Relaxed point defects in Hf3SiS8 (C2/m)

Each is one defect in a periodic cell, named by the atoms that it adds and removes. Nearby atoms may have rearranged, and its site needn't be the most stable one. Unless it was free, the lattice is the bulk crystal's, which may come from another functional.

F in place of one S atom (FHf12S31Si4, charge -1), relaxed in r2SCAN+rVV10:
48
Lattice="-1.1982 7.3442 6.2635 1.1982 7.3442 -6.2635 -11.8775 3.6721 0.0796" pbc="T T T"
Hf -10.619 11.016 -6.11
F -7.25 11.025 -5.136
S -9.457 9.147 -4.885
S -0.644 7.386 -4.513
S -3.824 9.179 -4.162
S -6.96 5.517 -2.161
S -6.891 9.26 -2.091
S -6.896 12.761 -2.1
S -10.031 11.014 -1.679
S -9.886 7.198 -1.583
S -9.891 14.833 -1.57
Si -6.468 3.668 -1.294
S -1.243 5.502 -1.263
S -1.248 9.197 -1.224
S -1.24 12.869 -1.192
Si -6.323 11.014 -1.088
S -4.275 3.666 -0.956
S -4.176 11.018 -0.899
S -4.434 7.37 -0.678
S -4.436 14.655 -0.674
Hf -8.773 9.141 -0.512
Hf -8.772 12.886 -0.513
Hf -8.541 5.266 -0.267
Hf -8.54 16.773 -0.259
Hf -11.817 7.312 0.035
Hf -11.865 11.012 0.055
Hf -11.806 14.718 0.061
Hf -3.115 1.852 0.496
Hf -3.107 5.482 0.48
Hf -3.065 9.173 0.582
Hf -3.077 12.864 0.603
S -7.455 11.014 0.759
S -7.66 7.331 1.049
S -7.672 14.701 1.049
Si -5.522 7.333 1.206
Si -5.536 14.702 1.206
S -10.607 9.179 1.28
S -10.599 12.831 1.288
S -10.661 5.553 1.365
S -1.891 3.673 1.707
S -1.81 7.302 1.715
S -1.851 11.014 1.771
S -4.984 5.529 2.119
S -4.917 9.071 2.212
S -4.936 12.969 2.225
S -8.155 9.158 4.114
S -11.203 11.015 4.691
S -2.432 9.16 5.031

F in place of one S atom (FHf12S31Si4, charge +1), loosely relaxed in r2SCAN+rVV10:
48
Lattice="-1.1982 7.3442 6.2635 1.1982 7.3442 -6.2635 -11.8775 3.6721 0.0796" pbc="T T T"
S -9.336 9.191 -4.99
S -0.592 7.347 -4.501
S -3.801 9.138 -4.091
S -6.884 5.447 -2.114
S -6.909 9.26 -2.096
S -6.916 12.76 -2.107
S -10.011 7.364 -1.712
S -10.013 14.663 -1.711
S -10.063 11.015 -1.649
Si -6.3 3.669 -1.227
S -1.264 5.501 -1.189
S -1.254 9.192 -1.183
S -1.251 12.844 -1.197
Si -6.304 11.014 -1.117
S -4.202 3.668 -0.907
S -4.164 11.013 -0.913
S -4.421 7.342 -0.659
S -4.416 14.682 -0.662
Hf -8.822 5.616 -0.582
Hf -8.825 16.41 -0.582
Hf -8.757 9.219 -0.474
Hf -8.752 12.812 -0.473
Hf -0.038 3.682 0.043
Hf -11.883 11.015 0.123
Hf -0.03 11.006 0.054
F -7.345 3.675 0.18
Hf -3.105 1.812 0.6
Hf -3.128 5.521 0.613
Hf -3.124 9.169 0.612
Hf -3.106 12.863 0.603
S -7.423 11.018 0.769
S -7.705 7.307 1.002
S -7.696 14.727 0.999
Si -5.556 7.33 1.201
Si -5.543 14.704 1.202
S -10.539 5.493 1.268
S -10.6 9.169 1.315
S -10.598 12.851 1.319
S -1.869 3.669 1.787
S -1.829 7.334 1.785
S -1.863 11.017 1.798
S -5.015 5.558 2.186
S -4.985 9.084 2.208
S -4.96 12.96 2.216
S -8.081 9.23 4.161
S -11.192 11.014 4.61
S -2.454 9.188 5.063
Hf -13.06 11.012 6.339

F in place of one S atom (FHf12S31Si4, charge +1), loosely relaxed in HSE06:
48
Lattice="-1.1982 7.3442 6.2635 1.1982 7.3442 -6.2635 -11.8775 3.6721 0.0796" pbc="T T T"
S -9.401 9.17 -5.01
S -0.592 7.371 -4.533
S -3.759 9.116 -4.102
S -6.899 5.42 -2.123
S -6.929 9.393 -2.09
S -9.986 7.358 -1.692
S -9.993 11.063 -1.671
S -9.946 14.624 -1.676
F -6.949 12.407 -1.5
S -1.261 5.494 -1.263
S -1.268 9.208 -1.258
S -1.27 12.869 -1.235
Si -6.316 3.67 -1.131
S -4.17 3.667 -0.963
Si -6.318 10.946 -0.894
S -4.218 11.097 -0.945
S -4.439 7.356 -0.714
S -4.418 14.68 -0.684
Hf -8.751 5.493 -0.532
Hf -8.797 9.169 -0.462
Hf -8.751 16.541 -0.539
Hf -8.888 12.832 -0.331
Hf -0.048 7.316 -0.096
Hf -0.024 11.07 -0.057
Hf 0 3.645 -0.025
Hf -3.142 5.514 0.541
Hf -3.107 9.175 0.529
Hf -3.106 1.838 0.557
Hf -3.086 12.898 0.613
S -7.436 3.666 0.723
S -7.486 10.981 0.881
S -7.65 14.692 0.945
S -7.694 7.33 0.998
Si -5.548 7.357 1.146
Si -5.516 14.704 1.182
S -10.591 5.508 1.275
S -10.645 9.192 1.26
S -10.638 12.846 1.305
S -1.871 3.693 1.719
S -1.805 7.356 1.675
S -1.847 11.005 1.716
S -4.957 9.106 2.13
S -4.971 5.614 2.154
S -4.948 12.96 2.189
S -8.095 9.267 4.132
S -11.25 11.015 4.565
S -2.454 9.177 5.028
Hf -13.046 11.03 6.321

F in place of one S atom (FHf12S31Si4, atomic moments summing to 0.6 μB), loosely relaxed in HSE06:
48
Lattice="-1.1982 7.3442 6.2635 1.1982 7.3442 -6.2635 -11.8775 3.6721 0.0796" pbc="T T T"
S -9.402 9.173 -5.001
S -0.583 7.371 -4.514
S -3.749 9.117 -4.113
S -6.899 5.416 -2.122
S -6.932 9.395 -2.09
S -10.015 7.361 -1.696
S -10.02 11.065 -1.679
S -9.974 14.626 -1.68
F -6.949 12.404 -1.508
S -1.271 5.504 -1.277
S -1.276 9.204 -1.27
S -1.274 12.86 -1.24
Si -6.321 3.668 -1.125
S -4.175 3.667 -0.951
Si -6.321 10.944 -0.891
S -4.222 11.097 -0.934
S -4.424 7.354 -0.717
S -4.407 14.683 -0.687
Hf -8.763 5.497 -0.529
Hf -8.813 9.174 -0.457
Hf -8.765 16.533 -0.53
Hf -8.895 12.829 -0.333
Hf -0.052 7.317 -0.086
Hf -0.013 3.654 -0.024
Hf -0.026 11.059 -0.045
Hf -3.114 5.511 0.536
Hf -3.082 9.176 0.526
Hf -3.08 1.84 0.552
Hf -3.064 12.901 0.608
S -7.441 3.668 0.724
S -7.487 10.987 0.883
S -7.642 14.687 0.933
S -7.683 7.334 0.981
Si -5.539 7.355 1.135
Si -5.509 14.705 1.174
S -10.591 5.514 1.277
S -10.642 9.192 1.272
S -10.632 12.835 1.313
S -1.861 3.692 1.738
S -1.799 7.357 1.696
S -1.84 11.008 1.734
S -4.961 5.612 2.142
S -4.95 9.105 2.119
S -4.94 12.96 2.179
S -8.098 9.264 4.139
S -11.27 11.013 4.564
S -2.458 9.182 5.014
Hf -13.057 11.032 6.32

F in place of one S atom (FHf12S31Si4, charge -1), relaxed in HSE06:
48
Lattice="-1.1982 7.3442 6.2635 1.1982 7.3442 -6.2635 -11.8775 3.6721 0.0796" pbc="T T T"
S -9.389 9.189 -4.962
S -0.601 7.36 -4.521
S -3.79 9.065 -4.157
F -7.876 13.196 -2.528
S -6.913 5.4 -2.113
S -6.925 9.592 -2.075
S -9.976 7.339 -1.698
S -10.079 10.954 -1.704
S -10.09 14.734 -1.661
S -1.263 5.512 -1.232
S -1.27 9.174 -1.166
S -1.267 12.815 -1.179
Si -6.339 3.657 -1.107
S -4.191 3.659 -0.943
S -4.159 10.994 -0.808
Si -6.326 11.232 -0.808
Hf -8.553 12.768 -0.804
S -4.412 7.351 -0.664
S -4.392 14.617 -0.702
Hf -8.786 5.486 -0.525
Hf -8.68 9.21 -0.468
Hf -8.792 16.495 -0.536
Hf -11.841 7.351 0.017
Hf -11.816 11.018 0.091
Hf -11.811 14.636 0.137
Hf -3.103 1.809 0.536
Hf -3.085 5.501 0.557
Hf -3.078 9.161 0.634
Hf -3.055 12.817 0.626
S -7.47 3.654 0.732
S -7.635 10.924 0.939
S -7.663 14.594 0.857
S -7.677 7.303 0.975
Si -5.538 14.647 1.12
S -10.631 5.499 1.239
Si -5.54 7.312 1.176
S -10.508 12.823 1.204
S -10.639 9.134 1.285
S -1.87 3.644 1.712
S -1.796 7.301 1.749
S -1.843 10.994 1.828
S -4.963 5.55 2.147
S -4.965 9.036 2.207
S -4.967 12.938 2.178
S -8.103 9.251 4.164
S -11.268 10.998 4.569
S -2.475 9.156 5.024
Hf -1.202 7.322 6.237
